Relaxed crystal structures

YNb2Pd9 (I4/mmm), relaxed in r2SCAN:
{"group": "I4/mmm", "cell": {"a": 3.97, "c": 24.346}, "sites": [["Y", "2a", 0, 0, 0], ["Nb", "4e", 0, 0, 0.3322], ["Pd", "2b", 0, 0, 0.5], ["Pd", "4d", 0, 0.5, 0.25], ["Pd", "4e", 0, 0, 0.1701], ["Pd", "8g", 0, 0.5, 0.0912]]}

Nb11Pd (P4/mmm), relaxed in r2SCAN:
{"group": "P4/mmm", "cell": {"a": 4.641, "c": 9.862}, "sites": [["Pd", "1a", 0, 0, 0], ["Nb", "1c", 0.5, 0.5, 0], ["Nb", "4i", 0, 0.5, 0.1659], ["Nb", "2g", 0, 0, 0.3337], ["Nb", "2h", 0.5, 0.5, 0.3308], ["Nb", "2e", 0, 0.5, 0.5]]}

Ta10NbPd (P4/mmm), relaxed in r2SCAN:
{"group": "P4/mmm", "cell": {"a": 4.621, "c": 9.945}, "sites": [["Pd", "1a", 0, 0, 0], ["Nb", "1c", 0.5, 0.5, 0], ["Ta", "4i", 0, 0.5, 0.1643], ["Ta", "2g", 0, 0, 0.3341], ["Ta", "2h", 0.5, 0.5, 0.3299], ["Ta", "2e", 0, 0.5, 0.5]]}

Ta10NbPd (P4/mmm), relaxed in PBEsol:
{"group": "P4/mmm", "cell": {"a": 4.593, "c": 9.858}, "sites": [["Pd", "1a", 0, 0, 0], ["Nb", "1c", 0.5, 0.5, 0], ["Ta", "4i", 0, 0.5, 0.1645], ["Ta", "2g", 0, 0, 0.3339], ["Ta", "2h", 0.5, 0.5, 0.3303], ["Ta", "2e", 0, 0.5, 0.5]]}

Nb3Ni8Pd (I4/mmm), relaxed in r2SCAN:
{"group": "I4/mmm", "cell": {"a": 3.669, "c": 22.198}, "sites": [["Nb", "2a", 0, 0, 0], ["Nb", "4e", 0, 0, 0.332], ["Pd", "2b", 0, 0, 0.5], ["Ni", "4d", 0, 0.5, 0.25], ["Ni", "4e", 0, 0, 0.1682], ["Ni", "8g", 0, 0.5, 0.0863]]}

Nb6W5Pd (P4/mmm), relaxed in r2SCAN:
{"group": "P4/mmm", "cell": {"a": 4.566, "c": 9.674}, "sites": [["Pd", "1a", 0, 0, 0], ["W", "1c", 0.5, 0.5, 0], ["Nb", "4i", 0, 0.5, 0.1681], ["W", "2g", 0, 0, 0.333], ["W", "2h", 0.5, 0.5, 0.3316], ["Nb", "2e", 0, 0.5, 0.5]]}

Ta10NbPd (P4/mmm), relaxed in r2SCAN:
{"group": "P4/mmm", "cell": {"a": 6.554, "c": 9.887}, "sites": [["Ta", "1a", 0, 0, 0], ["Ta", "1c", 0.5, 0.5, 0], ["Ta", "2f", 0, 0.5, 0], ["Nb", "2g", 0, 0, 0.3307], ["Ta", "4i", 0, 0.5, 0.3353], ["Ta", "4k", 0.2482, 0.2482, 0.5], ["Ta", "8r", 0.2488, 0.2488, 0.1666], ["Pd", "2h", 0.5, 0.5, 0.3339]]}

Nb11Pd (P4/mmm), relaxed in r2SCAN:
{"group": "P4/mmm", "cell": {"a": 6.549, "c": 9.906}, "sites": [["Nb", "1a", 0, 0, 0], ["Nb", "1c", 0.5, 0.5, 0], ["Nb", "2f", 0, 0.5, 0], ["Nb", "2g", 0, 0, 0.3307], ["Nb", "4i", 0, 0.5, 0.3347], ["Nb", "4k", 0.2489, 0.2489, 0.5], ["Nb", "8r", 0.2484, 0.2484, 0.1663], ["Pd", "2h", 0.5, 0.5, 0.3302]]}

Ta10NbPd (Cmmm), relaxed in r2SCAN:
{"group": "Cmmm", "cell": {"a": 14.364, "b": 14.279, "c": 10.562}, "sites": [["Pd", "2a", 0, 0, 0], ["Nb", "2d", 0, 0, 0.5], ["Ta", "4l", 0, 0.5, 0.2512], ["Ta", "4g", 0.3949, 0, 0], ["Ta", "4h", 0.3939, 0, 0.5], ["Nb", "8n", 0, 0.1029, 0.2492], ["Ta", "8p", 0.2948, 0.1676, 0], ["Ta", "8q", 0.2945, 0.1702, 0.5], ["Ta", "16r", 0.1672, 0.2008, 0.2542], ["Ta", "8p", 0.096, 0.1633, 0], ["Pd", "8q", 0.0956, 0.1615, 0.5], ["Ta", "16r", 0.163, 0.4017, 0.2518], ["Ta", "8o", 0.1832, 0, 0.1269], ["Ta", "8o", 0.1868, 0, 0.3762], ["Ta", "8n", 0, 0.3168, 0.1268], ["Ta", "8n", 0, 0.3162, 0.3783]]}

Ta11Pd (Cmmm), relaxed in r2SCAN:
{"group": "Cmmm", "cell": {"a": 14.372, "b": 14.266, "c": 10.554}, "sites": [["Pd", "2a", 0, 0, 0], ["Ta", "2d", 0, 0, 0.5], ["Ta", "4l", 0, 0.5, 0.2513], ["Ta", "4g", 0.3949, 0, 0], ["Ta", "4h", 0.394, 0, 0.5], ["Ta", "8n", 0, 0.102, 0.2488], ["Ta", "8p", 0.2947, 0.1675, 0], ["Ta", "8q", 0.2945, 0.1703, 0.5], ["Ta", "16r", 0.1676, 0.2008, 0.2545], ["Ta", "8p", 0.0961, 0.1634, 0], ["Pd", "8q", 0.095, 0.1608, 0.5], ["Ta", "16r", 0.163, 0.4018, 0.2519], ["Ta", "8o", 0.1821, 0, 0.1272], ["Ta", "8o", 0.1862, 0, 0.3758], ["Ta", "8n", 0, 0.3159, 0.1272], ["Ta", "8n", 0, 0.3157, 0.3783]]}
